Relaxed structures from a DFT study of Co(CH2CHCH2)(CO)3 adsorbed on Co/Si-terminated CoSi(100)

They can include metastable forms and reference structures, such as a clean host or a free molecule. Learned potentials proposed many of the starting structures, and made any amorphous part.

A slab (C6Co65H5O3Si64), relaxed in rev-vdW-DF2 with the first 64 atoms held:
143
Lattice="12.4992 0 0 0 12.4992 0 0 0 25" pbc="T T F"
Co 0 2.219 6
Co 6.25 2.219 6
Co 3.125 5.344 6
Co 9.374 5.344 6
Co 0 8.469 6
Co 6.25 8.469 6
Co 3.125 11.594 6
Co 9.374 11.594 6
Si 0.983 0 6.055
Si 7.232 0 6.055
Si 4.107 3.125 6.055
Si 10.357 3.125 6.055
Si 0.983 6.25 6.055
Si 7.232 6.25 6.055
Si 4.107 9.374 6.055
Si 10.357 9.374 6.055
Si 4.687 0.58 6.874
Si 10.937 0.58 6.874
Co 2.468 1.562 6.929
Co 8.718 1.562 6.929
Si 1.562 3.704 6.874
Si 7.812 3.704 6.874
Co 5.593 4.687 6.929
Co 11.842 4.687 6.929
Si 4.687 6.829 6.874
Si 10.937 6.829 6.874
Co 2.468 7.812 6.929
Co 8.718 7.812 6.929
Si 1.562 9.954 6.874
Si 7.812 9.954 6.874
Co 5.593 10.937 6.929
Co 11.842 10.937 6.929
Co 4.687 2.468 8.21
Co 10.937 2.468 8.21
Co 1.562 5.593 8.21
Co 7.812 5.593 8.21
Co 4.687 8.718 8.21
Co 10.937 8.718 8.21
Co 1.562 11.842 8.21
Co 7.812 11.842 8.21
Si 0.58 1.562 8.264
Si 6.829 1.562 8.264
Si 3.704 4.687 8.264
Si 9.954 4.687 8.264
Si 0.58 7.812 8.264
Si 6.829 7.812 8.264
Si 3.704 10.937 8.264
Si 9.954 10.937 8.264
Co 5.344 0 9.139
Co 11.594 0 9.139
Si 3.125 0.983 9.084
Si 9.374 0.983 9.084
Co 2.219 3.125 9.139
Co 8.469 3.125 9.139
Si 0 4.107 9.084
Si 6.25 4.107 9.084
Co 5.344 6.25 9.139
Co 11.594 6.25 9.139
Si 3.125 7.232 9.084
Si 9.374 7.232 9.084
Co 2.219 9.374 9.139
Co 8.469 9.374 9.139
Si 0 10.357 9.084
Si 6.25 10.357 9.084
Co 0.016 2.197 10.438
Co 6.258 2.218 10.418
Co 9.382 5.338 10.421
Co 3.135 5.354 10.427
Co 0.018 8.489 10.422
Co 6.265 8.463 10.42
Co 3.112 11.58 10.446
Co 9.398 11.59 10.434
Si 7.235 0 10.481
Si 4.1 3.123 10.492
Si 10.361 3.128 10.476
Si 7.231 6.249 10.489
Si 0.987 6.261 10.494
Si 4.106 9.376 10.488
Si 10.356 9.385 10.475
Si 0.984 12.485 10.531
Si 4.695 0.57 11.28
Si 10.946 0.581 11.328
Co 8.727 1.545 11.287
Si 1.565 3.7 11.286
Si 7.812 3.698 11.296
Co 5.606 4.659 11.304
Co 11.858 4.667 11.296
Si 4.7 6.816 11.295
Si 10.94 6.799 11.287
Co 8.729 7.789 11.308
Si 7.82 9.943 11.297
Si 1.586 9.972 11.339
Co 5.615 10.907 11.286
Co 2.481 1.489 11.387
Co 2.464 7.83 11.359
Co 11.871 10.965 11.351
Co 4.754 2.5 12.603
Co 10.956 2.504 12.592
Co 1.608 5.622 12.617
Co 7.849 5.609 12.607
Co 4.743 8.728 12.588
Co 10.931 8.683 12.561
Co 7.856 11.871 12.599
Si 0.568 1.569 12.804
Si 6.868 1.565 12.84
Si 9.98 4.676 12.841
Si 0.609 7.764 12.834
Si 6.862 7.798 12.844
Si 3.776 10.919 12.833
Si 9.957 10.944 12.826
Si 3.741 4.67 12.853
Co 1.563 11.807 12.91
Si 9.42 0.976 13.434
Co 2.19 3.112 13.359
Co 8.461 3.088 13.411
Co 5.344 6.201 13.4
Co 11.572 6.193 13.414
Co 8.458 9.328 13.41
Si 12.354 10.165 13.401
Co 5.372 12.455 13.357
Si 0.082 4.079 13.456
Si 6.343 4.073 13.473
Si 3.238 7.157 13.471
Si 9.443 7.174 13.47
Si 6.341 10.319 13.459
Si 3.335 1.027 13.553
Co 2.311 9.271 13.601
Co 11.526 12.495 13.621
C 1.907 12.144 14.721
O 2.668 0.55 15.198
Co 0.769 10.839 15.219
C 2.818 9.349 15.301
C 11.555 0.78 15.533
H 12.344 1.544 15.579
H 10.582 1.223 15.781
C 0.118 9.352 15.933
O 3.37 9.304 16.324
C 11.846 12.075 16.285
O 12.235 8.393 16.454
H 10.986 11.428 16.491
C 0.554 11.822 16.994
H 1.274 0.134 17.118
H 0.534 11.101 17.812

A slab (C6Co65H5O3Si64), relaxed in rev-vdW-DF2 with the first 64 atoms held:
143
Lattice="12.4992 0 0 0 12.4992 0 0 0 25" pbc="T T F"
Co 0 2.219 6
Co 6.25 2.219 6
Co 3.125 5.344 6
Co 9.374 5.344 6
Co 0 8.469 6
Co 6.25 8.469 6
Co 3.125 11.594 6
Co 9.374 11.594 6
Si 0.983 0 6.055
Si 7.232 0 6.055
Si 4.107 3.125 6.055
Si 10.357 3.125 6.055
Si 0.983 6.25 6.055
Si 7.232 6.25 6.055
Si 4.107 9.374 6.055
Si 10.357 9.374 6.055
Si 4.687 0.58 6.874
Si 10.937 0.58 6.874
Co 2.468 1.562 6.929
Co 8.718 1.562 6.929
Si 1.562 3.704 6.874
Si 7.812 3.704 6.874
Co 5.593 4.687 6.929
Co 11.842 4.687 6.929
Si 4.687 6.829 6.874
Si 10.937 6.829 6.874
Co 2.468 7.812 6.929
Co 8.718 7.812 6.929
Si 1.562 9.954 6.874
Si 7.812 9.954 6.874
Co 5.593 10.937 6.929
Co 11.842 10.937 6.929
Co 4.687 2.468 8.21
Co 10.937 2.468 8.21
Co 1.562 5.593 8.21
Co 7.812 5.593 8.21
Co 4.687 8.718 8.21
Co 10.937 8.718 8.21
Co 1.562 11.842 8.21
Co 7.812 11.842 8.21
Si 0.58 1.562 8.264
Si 6.829 1.562 8.264
Si 3.704 4.687 8.264
Si 9.954 4.687 8.264
Si 0.58 7.812 8.264
Si 6.829 7.812 8.264
Si 3.704 10.937 8.264
Si 9.954 10.937 8.264
Co 5.344 0 9.139
Co 11.594 0 9.139
Si 3.125 0.983 9.084
Si 9.374 0.983 9.084
Co 2.219 3.125 9.139
Co 8.469 3.125 9.139
Si 0 4.107 9.084
Si 6.25 4.107 9.084
Co 5.344 6.25 9.139
Co 11.594 6.25 9.139
Si 3.125 7.232 9.084
Si 9.374 7.232 9.084
Co 2.219 9.374 9.139
Co 8.469 9.374 9.139
Si 0 10.357 9.084
Si 6.25 10.357 9.084
Co 0.012 2.226 10.426
Co 6.263 2.214 10.425
Co 3.144 5.337 10.417
Co 9.387 5.337 10.431
Co 0.011 8.461 10.427
Co 6.259 8.464 10.424
Co 3.136 11.605 10.431
Co 9.388 11.591 10.429
Si 0.985 0.002 10.496
Si 7.236 0.001 10.493
Si 4.113 3.13 10.485
Si 10.362 3.127 10.498
Si 7.231 6.247 10.49
Si 0.985 6.252 10.479
Si 4.106 9.372 10.489
Si 10.358 9.374 10.492
Si 4.705 0.568 11.296
Si 10.943 0.574 11.306
Co 8.742 1.542 11.313
Si 1.585 3.703 11.293
Si 7.814 3.695 11.304
Co 5.611 4.662 11.309
Si 4.692 6.816 11.299
Si 10.945 6.819 11.313
Co 2.485 7.785 11.3
Co 8.724 7.793 11.297
Si 1.567 9.942 11.303
Si 7.814 9.949 11.3
Co 5.606 10.906 11.306
Co 11.858 10.911 11.316
Co 2.465 1.578 11.356
Co 11.849 4.683 11.364
Co 4.721 2.481 12.595
Co 10.998 2.498 12.629
Co 1.6 5.581 12.573
Co 7.851 5.62 12.617
Co 4.726 8.731 12.609
Co 10.973 8.716 12.61
Co 1.605 11.849 12.62
Co 7.854 11.868 12.611
Si 0.608 1.51 12.808
Si 6.851 1.549 12.843
Si 3.726 4.658 12.849
Si 9.957 4.668 12.82
Si 0.602 7.781 12.811
Si 6.847 7.798 12.846
Si 3.733 10.894 12.843
Si 9.983 10.917 12.845
Co 8.451 3.075 13.415
Co 5.321 6.195 13.409
Si 9.414 7.222 13.449
Co 2.197 9.307 13.414
Co 8.451 9.337 13.411
Co 5.335 12.44 13.4
Co 11.58 12.442 13.417
Si 3.23 0.89 13.454
Si 9.469 0.951 13.466
Si 0.108 4.014 13.493
Si 6.335 4.069 13.472
Co 11.584 6.179 13.525
Si 3.208 7.179 13.45
Si 0.085 10.306 13.472
Si 6.342 10.317 13.469
Co 2.269 3.024 13.61
C 12.217 5.187 15.187
C 2.812 2.923 15.328
O 11.731 6.23 15.579
Co 0.916 3.856 15.758
C 12.466 2.401 16.045
H 1.943 6.463 16.015
O 3.643 2.688 16.131
O 11.862 1.452 16.305
H 3.162 5.122 16.356
C 2.13 5.466 16.419
C 1.258 4.974 17.421
H 0.393 5.569 17.721
C 1.356 3.638 17.847
H 2.308 3.111 17.853
H 0.582 3.245 18.507

A slab (C6Co65H5O3Si64), relaxed in rev-vdW-DF2 with the first 64 atoms held:
143
Lattice="12.4992 0 0 0 12.4992 0 0 0 25" pbc="T T F"
Co 0 2.219 6
Co 6.25 2.219 6
Co 3.125 5.344 6
Co 9.374 5.344 6
Co 0 8.469 6
Co 6.25 8.469 6
Co 3.125 11.594 6
Co 9.374 11.594 6
Si 0.983 0 6.055
Si 7.232 0 6.055
Si 4.107 3.125 6.055
Si 10.357 3.125 6.055
Si 0.983 6.25 6.055
Si 7.232 6.25 6.055
Si 4.107 9.374 6.055
Si 10.357 9.374 6.055
Si 4.687 0.58 6.874
Si 10.937 0.58 6.874
Co 2.468 1.562 6.929
Co 8.718 1.562 6.929
Si 1.562 3.704 6.874
Si 7.812 3.704 6.874
Co 5.593 4.687 6.929
Co 11.842 4.687 6.929
Si 4.687 6.829 6.874
Si 10.937 6.829 6.874
Co 2.468 7.812 6.929
Co 8.718 7.812 6.929
Si 1.562 9.954 6.874
Si 7.812 9.954 6.874
Co 5.593 10.937 6.929
Co 11.842 10.937 6.929
Co 4.687 2.468 8.21
Co 10.937 2.468 8.21
Co 1.562 5.593 8.21
Co 7.812 5.593 8.21
Co 4.687 8.718 8.21
Co 10.937 8.718 8.21
Co 1.562 11.842 8.21
Co 7.812 11.842 8.21
Si 0.58 1.562 8.264
Si 6.829 1.562 8.264
Si 3.704 4.687 8.264
Si 9.954 4.687 8.264
Si 0.58 7.812 8.264
Si 6.829 7.812 8.264
Si 3.704 10.937 8.264
Si 9.954 10.937 8.264
Co 5.344 0 9.139
Co 11.594 0 9.139
Si 3.125 0.983 9.084
Si 9.374 0.983 9.084
Co 2.219 3.125 9.139
Co 8.469 3.125 9.139
Si 0 4.107 9.084
Si 6.25 4.107 9.084
Co 5.344 6.25 9.139
Co 11.594 6.25 9.139
Si 3.125 7.232 9.084
Si 9.374 7.232 9.084
Co 2.219 9.374 9.139
Co 8.469 9.374 9.139
Si 0 10.357 9.084
Si 6.25 10.357 9.084
Co 0.013 2.211 10.427
Co 6.262 2.228 10.43
Co 9.389 5.337 10.425
Co 3.14 5.354 10.426
Co 0.01 8.466 10.425
Co 6.264 8.46 10.421
Co 3.142 11.589 10.426
Co 9.385 11.587 10.427
Si 0.987 0 10.487
Si 4.111 3.128 10.496
Si 10.359 3.121 10.493
Si 7.236 6.25 10.486
Si 0.984 6.254 10.49
Si 4.11 9.378 10.483
Si 10.356 9.372 10.492
Si 7.232 12.497 10.491
Si 4.695 0.576 11.304
Si 10.942 0.565 11.303
Co 2.488 1.539 11.315
Co 8.733 1.53 11.309
Si 1.568 3.687 11.299
Si 7.83 3.694 11.299
Co 5.595 4.689 11.348
Co 11.861 4.662 11.31
Si 4.693 6.818 11.318
Si 10.943 6.822 11.298
Co 8.745 7.787 11.304
Si 1.579 9.948 11.314
Si 7.814 9.943 11.3
Co 5.61 10.915 11.302
Co 11.855 10.91 11.305
Co 2.459 7.822 11.36
Co 4.731 2.491 12.625
Co 10.983 2.479 12.61
Co 1.609 5.594 12.596
Co 7.851 5.614 12.602
Co 4.712 8.715 12.58
Co 10.98 8.745 12.624
Co 1.601 11.843 12.596
Co 7.848 11.853 12.611
Si 0.612 1.53 12.844
Si 6.86 1.531 12.845
Si 3.724 4.659 12.829
Si 9.986 4.671 12.848
Si 0.588 7.808 12.818
Si 6.851 7.793 12.782
Si 3.739 10.912 12.827
Si 9.967 10.916 12.843
Co 2.202 3.069 13.418
Co 8.473 3.066 13.399
Co 11.586 6.203 13.401
Co 8.439 9.314 13.412
Co 5.325 12.447 13.41
Co 11.586 12.439 13.418
Si 3.214 0.935 13.473
Si 9.469 0.934 13.471
Si 6.371 4.032 13.461
Si 0.085 4.064 13.462
Co 5.349 6.186 13.53
Si 3.139 7.148 13.505
Si 9.465 7.19 13.47
Si 0.069 10.326 13.453
Si 6.321 10.308 13.467
Co 2.264 9.329 13.598
C 4.5 7.006 15.187
H 0.787 6.35 15.333
C 2.407 9.95 15.269
O 5.543 6.499 15.554
Co 2.974 7.821 15.756
H 2.763 5.082 16.138
O 2.361 10.81 16.068
C 1.331 6.703 16.218
H 0.264 8.575 16.293
C 2.477 6.001 16.659
C 1.047 7.968 16.751
C 3.846 8.586 17.117
H 2.819 6.078 17.693
H 1.301 8.219 17.782
O 4.486 9.016 17.97

A slab (C6Co65H5O3Si64), relaxed in rev-vdW-DF2 with the first 64 atoms held:
143
Lattice="12.4992 0 0 0 12.4992 0 0 0 25" pbc="T T F"
Co 0 2.219 6
Co 6.25 2.219 6
Co 3.125 5.344 6
Co 9.374 5.344 6
Co 0 8.469 6
Co 6.25 8.469 6
Co 3.125 11.594 6
Co 9.374 11.594 6
Si 0.983 0 6.055
Si 7.232 0 6.055
Si 4.107 3.125 6.055
Si 10.357 3.125 6.055
Si 0.983 6.25 6.055
Si 7.232 6.25 6.055
Si 4.107 9.374 6.055
Si 10.357 9.374 6.055
Si 4.687 0.58 6.874
Si 10.937 0.58 6.874
Co 2.468 1.562 6.929
Co 8.718 1.562 6.929
Si 1.562 3.704 6.874
Si 7.812 3.704 6.874
Co 5.593 4.687 6.929
Co 11.842 4.687 6.929
Si 4.687 6.829 6.874
Si 10.937 6.829 6.874
Co 2.468 7.812 6.929
Co 8.718 7.812 6.929
Si 1.562 9.954 6.874
Si 7.812 9.954 6.874
Co 5.593 10.937 6.929
Co 11.842 10.937 6.929
Co 4.687 2.468 8.21
Co 10.937 2.468 8.21
Co 1.562 5.593 8.21
Co 7.812 5.593 8.21
Co 4.687 8.718 8.21
Co 10.937 8.718 8.21
Co 1.562 11.842 8.21
Co 7.812 11.842 8.21
Si 0.58 1.562 8.264
Si 6.829 1.562 8.264
Si 3.704 4.687 8.264
Si 9.954 4.687 8.264
Si 0.58 7.812 8.264
Si 6.829 7.812 8.264
Si 3.704 10.937 8.264
Si 9.954 10.937 8.264
Co 5.344 0 9.139
Co 11.594 0 9.139
Si 3.125 0.983 9.084
Si 9.374 0.983 9.084
Co 2.219 3.125 9.139
Co 8.469 3.125 9.139
Si 0 4.107 9.084
Si 6.25 4.107 9.084
Co 5.344 6.25 9.139
Co 11.594 6.25 9.139
Si 3.125 7.232 9.084
Si 9.374 7.232 9.084
Co 2.219 9.374 9.139
Co 8.469 9.374 9.139
Si 0 10.357 9.084
Si 6.25 10.357 9.084
Co 0.014 2.21 10.428
Co 6.255 2.218 10.426
Co 3.137 5.343 10.427
Co 9.384 5.339 10.424
Co 0.015 8.479 10.427
Co 6.264 8.466 10.425
Co 3.124 11.592 10.429
Co 9.391 11.594 10.426
Si 4.101 3.118 10.507
Si 10.36 3.127 10.48
Si 7.231 6.248 10.494
Si 0.984 6.253 10.491
Si 4.11 9.374 10.493
Si 10.36 9.386 10.489
Si 0.98 12.498 10.5
Si 7.235 12.498 10.488
Si 4.698 0.57 11.293
Si 10.957 0.567 11.322
Co 8.727 1.544 11.289
Si 1.568 3.707 11.287
Si 7.815 3.697 11.301
Co 5.606 4.659 11.315
Co 11.857 4.666 11.305
Si 4.696 6.821 11.302
Si 10.94 6.814 11.296
Co 2.486 7.794 11.312
Co 8.732 7.788 11.307
Si 1.565 9.948 11.31
Si 7.829 9.947 11.298
Co 5.625 10.906 11.299
Co 2.493 1.51 11.366
Co 11.851 10.94 11.365
Co 4.733 2.484 12.634
Co 10.965 2.485 12.592
Co 1.613 5.634 12.612
Co 7.859 5.61 12.612
Co 4.749 8.739 12.61
Co 10.964 8.715 12.587
Co 7.877 11.874 12.614
Co 1.609 11.821 12.699
Si 0.58 1.6 12.775
Si 6.859 1.563 12.841
Si 0.612 7.796 12.835
Si 6.873 7.798 12.848
Si 3.768 10.928 12.814
Si 9.992 10.926 12.845
Si 3.739 4.681 12.861
Si 9.989 4.669 12.851
Si 9.434 0.962 13.424
Co 2.198 3.111 13.361
Co 8.466 3.079 13.414
Co 5.348 6.205 13.403
Co 11.584 6.202 13.408
Co 2.223 9.328 13.415
Co 8.472 9.331 13.404
Co 5.373 12.445 13.377
Si 0.093 4.089 13.461
Si 6.344 4.069 13.473
Si 3.227 7.204 13.471
Si 9.459 7.191 13.466
Si 0.04 10.221 13.499
Si 6.363 10.318 13.464
Si 3.279 0.95 13.569
Co 11.61 12.474 13.6
C 1.576 12.013 14.593
O 2.444 0.369 15.072
C 11.419 0.379 15.362
H 11.465 8.829 15.437
Co 0.202 11.256 15.613
H 1.373 8.682 15.956
O 10.972 1.092 16.187
C 11.872 9.455 16.239
H 10.024 10.54 16.433
C 0.765 9.4 16.514
C 11.043 10.424 16.812
C 0.807 12.088 17.068
H 1.149 9.644 17.506
H 11.227 10.827 17.808
O 1.25 0.096 17.999

A slab (C6Co65H5O3Si64), relaxed in rev-vdW-DF2 with the first 64 atoms held:
143
Lattice="12.4992 0 0 0 12.4992 0 0 0 25" pbc="T T F"
Co 0 2.219 6
Co 6.25 2.219 6
Co 3.125 5.344 6
Co 9.374 5.344 6
Co 0 8.469 6
Co 6.25 8.469 6
Co 3.125 11.594 6
Co 9.374 11.594 6
Si 0.983 0 6.055
Si 7.232 0 6.055
Si 4.107 3.125 6.055
Si 10.357 3.125 6.055
Si 0.983 6.25 6.055
Si 7.232 6.25 6.055
Si 4.107 9.374 6.055
Si 10.357 9.374 6.055
Si 4.687 0.58 6.874
Si 10.937 0.58 6.874
Co 2.468 1.562 6.929
Co 8.718 1.562 6.929
Si 1.562 3.704 6.874
Si 7.812 3.704 6.874
Co 5.593 4.687 6.929
Co 11.842 4.687 6.929
Si 4.687 6.829 6.874
Si 10.937 6.829 6.874
Co 2.468 7.812 6.929
Co 8.718 7.812 6.929
Si 1.562 9.954 6.874
Si 7.812 9.954 6.874
Co 5.593 10.937 6.929
Co 11.842 10.937 6.929
Co 4.687 2.468 8.21
Co 10.937 2.468 8.21
Co 1.562 5.593 8.21
Co 7.812 5.593 8.21
Co 4.687 8.718 8.21
Co 10.937 8.718 8.21
Co 1.562 11.842 8.21
Co 7.812 11.842 8.21
Si 0.58 1.562 8.264
Si 6.829 1.562 8.264
Si 3.704 4.687 8.264
Si 9.954 4.687 8.264
Si 0.58 7.812 8.264
Si 6.829 7.812 8.264
Si 3.704 10.937 8.264
Si 9.954 10.937 8.264
Co 5.344 0 9.139
Co 11.594 0 9.139
Si 3.125 0.983 9.084
Si 9.374 0.983 9.084
Co 2.219 3.125 9.139
Co 8.469 3.125 9.139
Si 0 4.107 9.084
Si 6.25 4.107 9.084
Co 5.344 6.25 9.139
Co 11.594 6.25 9.139
Si 3.125 7.232 9.084
Si 9.374 7.232 9.084
Co 2.219 9.374 9.139
Co 8.469 9.374 9.139
Si 0 10.357 9.084
Si 6.25 10.357 9.084
Co 0.011 2.215 10.427
Co 6.265 2.214 10.425
Co 3.139 5.338 10.426
Co 9.387 5.341 10.425
Co 0.013 8.467 10.425
Co 6.266 8.487 10.431
Co 3.137 11.592 10.425
Co 9.387 11.588 10.42
Si 4.112 3.128 10.485
Si 10.358 3.123 10.492
Si 0.985 6.248 10.493
Si 7.232 6.248 10.49
Si 4.114 9.387 10.497
Si 10.358 9.375 10.495
Si 0.981 12.496 10.491
Si 7.231 12.496 10.496
Si 4.7 0.576 11.311
Si 10.94 0.568 11.302
Co 2.478 1.541 11.298
Co 8.736 1.534 11.303
Si 1.567 3.696 11.301
Si 7.819 3.697 11.3
Co 5.611 4.664 11.314
Co 11.859 4.659 11.311
Si 4.693 6.818 11.301
Si 10.949 6.818 11.3
Co 2.484 7.789 11.308
Co 8.736 7.777 11.306
Si 1.569 9.947 11.299
Si 7.819 9.944 11.305
Co 11.864 10.913 11.313
Co 5.59 10.956 11.4
Co 4.721 2.466 12.591
Co 10.975 2.485 12.611
Co 1.614 5.61 12.611
Co 7.86 5.615 12.609
Co 4.734 8.725 12.597
Co 10.992 8.736 12.609
Co 7.848 11.841 12.604
Co 1.615 11.87 12.619
Si 6.865 1.533 12.822
Si 0.597 1.553 12.839
Si 3.741 4.66 12.846
Si 9.983 4.665 12.845
Si 0.618 7.793 12.849
Si 6.852 7.807 12.831
Si 3.732 10.923 12.821
Si 9.98 10.925 12.845
Si 3.163 0.959 13.446
Co 2.211 3.076 13.417
Co 8.453 3.072 13.402
Co 5.338 6.196 13.411
Co 11.594 6.194 13.403
Co 2.213 9.332 13.402
Co 8.493 9.308 13.379
Co 11.584 12.448 13.409
Si 9.46 0.939 13.464
Si 0.096 4.068 13.473
Si 6.344 4.062 13.468
Si 3.221 7.197 13.463
Si 9.482 7.182 13.46
Si 0.1 10.321 13.472
Si 6.35 10.284 13.591
Co 5.364 12.481 13.634
C 5.42 0.774 15.195
H 3.205 10.017 15.365
Co 5.836 10.863 15.862
O 5.425 1.543 16.077
C 6.38 9.221 16.136
C 3.902 10.066 16.215
C 7.364 11.668 16.204
O 6.732 8.151 16.397
O 8.369 12.14 16.515
H 3.571 12.189 16.494
H 4.021 9.124 16.755
C 4.09 11.304 16.867
C 5.125 11.437 17.807
H 5.387 12.429 18.178
H 5.432 10.592 18.424

A slab (C6Co65H5O3Si64), relaxed in rev-vdW-DF2 with the first 64 atoms held:
143
Lattice="12.4992 0 0 0 12.4992 0 0 0 25" pbc="T T F"
Co 0 2.219 6
Co 6.25 2.219 6
Co 3.125 5.344 6
Co 9.374 5.344 6
Co 0 8.469 6
Co 6.25 8.469 6
Co 3.125 11.594 6
Co 9.374 11.594 6
Si 0.983 0 6.055
Si 7.232 0 6.055
Si 4.107 3.125 6.055
Si 10.357 3.125 6.055
Si 0.983 6.25 6.055
Si 7.232 6.25 6.055
Si 4.107 9.374 6.055
Si 10.357 9.374 6.055
Si 4.687 0.58 6.874
Si 10.937 0.58 6.874
Co 2.468 1.562 6.929
Co 8.718 1.562 6.929
Si 1.562 3.704 6.874
Si 7.812 3.704 6.874
Co 5.593 4.687 6.929
Co 11.842 4.687 6.929
Si 4.687 6.829 6.874
Si 10.937 6.829 6.874
Co 2.468 7.812 6.929
Co 8.718 7.812 6.929
Si 1.562 9.954 6.874
Si 7.812 9.954 6.874
Co 5.593 10.937 6.929
Co 11.842 10.937 6.929
Co 4.687 2.468 8.21
Co 10.937 2.468 8.21
Co 1.562 5.593 8.21
Co 7.812 5.593 8.21
Co 4.687 8.718 8.21
Co 10.937 8.718 8.21
Co 1.562 11.842 8.21
Co 7.812 11.842 8.21
Si 0.58 1.562 8.264
Si 6.829 1.562 8.264
Si 3.704 4.687 8.264
Si 9.954 4.687 8.264
Si 0.58 7.812 8.264
Si 6.829 7.812 8.264
Si 3.704 10.937 8.264
Si 9.954 10.937 8.264
Co 5.344 0 9.139
Co 11.594 0 9.139
Si 3.125 0.983 9.084
Si 9.374 0.983 9.084
Co 2.219 3.125 9.139
Co 8.469 3.125 9.139
Si 0 4.107 9.084
Si 6.25 4.107 9.084
Co 5.344 6.25 9.139
Co 11.594 6.25 9.139
Si 3.125 7.232 9.084
Si 9.374 7.232 9.084
Co 2.219 9.374 9.139
Co 8.469 9.374 9.139
Si 0 10.357 9.084
Si 6.25 10.357 9.084
Co 0.016 2.198 10.439
Co 6.258 2.218 10.419
Co 9.381 5.336 10.421
Co 3.135 5.354 10.427
Co 0.016 8.486 10.422
Co 6.264 8.462 10.422
Co 3.113 11.581 10.444
Co 9.398 11.59 10.434
Si 7.236 -0.001 10.483
Si 4.101 3.123 10.493
Si 10.361 3.126 10.478
Si 7.231 6.248 10.49
Si 0.988 6.26 10.494
Si 4.107 9.375 10.488
Si 10.355 9.385 10.475
Si 0.984 12.488 10.526
Si 4.695 0.571 11.281
Si 10.949 0.58 11.328
Co 8.73 1.543 11.29
Si 1.565 3.7 11.287
Si 7.813 3.696 11.299
Co 5.606 4.66 11.306
Co 11.858 4.665 11.298
Si 4.697 6.815 11.3
Si 10.938 6.798 11.288
Co 8.729 7.788 11.308
Si 7.82 9.944 11.298
Si 1.584 9.97 11.33
Co 5.617 10.908 11.287
Co 11.869 10.965 11.348
Co 2.482 1.492 11.385
Co 2.465 7.829 11.361
Co 4.755 2.502 12.605
Co 10.958 2.5 12.597
Co 1.608 5.621 12.617
Co 7.85 5.607 12.607
Co 4.74 8.729 12.592
Co 10.93 8.683 12.562
Co 7.857 11.87 12.603
Si 0.57 1.565 12.806
Si 6.868 1.564 12.841
Si 9.98 4.674 12.841
Si 0.607 7.76 12.824
Si 6.861 7.797 12.84
Si 3.776 10.916 12.826
Si 9.958 10.941 12.836
Si 3.74 4.676 12.857
Co 1.559 11.803 12.888
Si 9.427 0.971 13.438
Co 2.191 3.112 13.36
Co 8.464 3.084 13.414
Co 5.344 6.201 13.405
Co 11.572 6.192 13.414
Co 8.456 9.326 13.411
Si 12.359 10.165 13.395
Co 5.368 12.456 13.359
Si 0.083 4.078 13.458
Si 6.344 4.073 13.475
Si 3.237 7.17 13.491
Si 9.442 7.174 13.472
Si 6.34 10.32 13.461
Si 3.331 1.031 13.553
Co 2.301 9.274 13.588
Co 11.535 12.471 13.625
C 1.897 12.118 14.692
O 2.642 0.526 15.187
Co 0.831 10.745 15.233
C 2.726 9.5 15.325
C 11.549 0.7 15.559
H 12.311 1.49 15.61
H 10.562 1.104 15.82
C 0.098 9.281 15.928
O 3.353 9.446 16.31
C 11.874 11.998 16.302
O 12.174 8.335 16.437
H 11.028 11.333 16.508
C 0.591 11.752 16.997
H 1.308 0.066 17.116
H 0.58 11.028 17.814
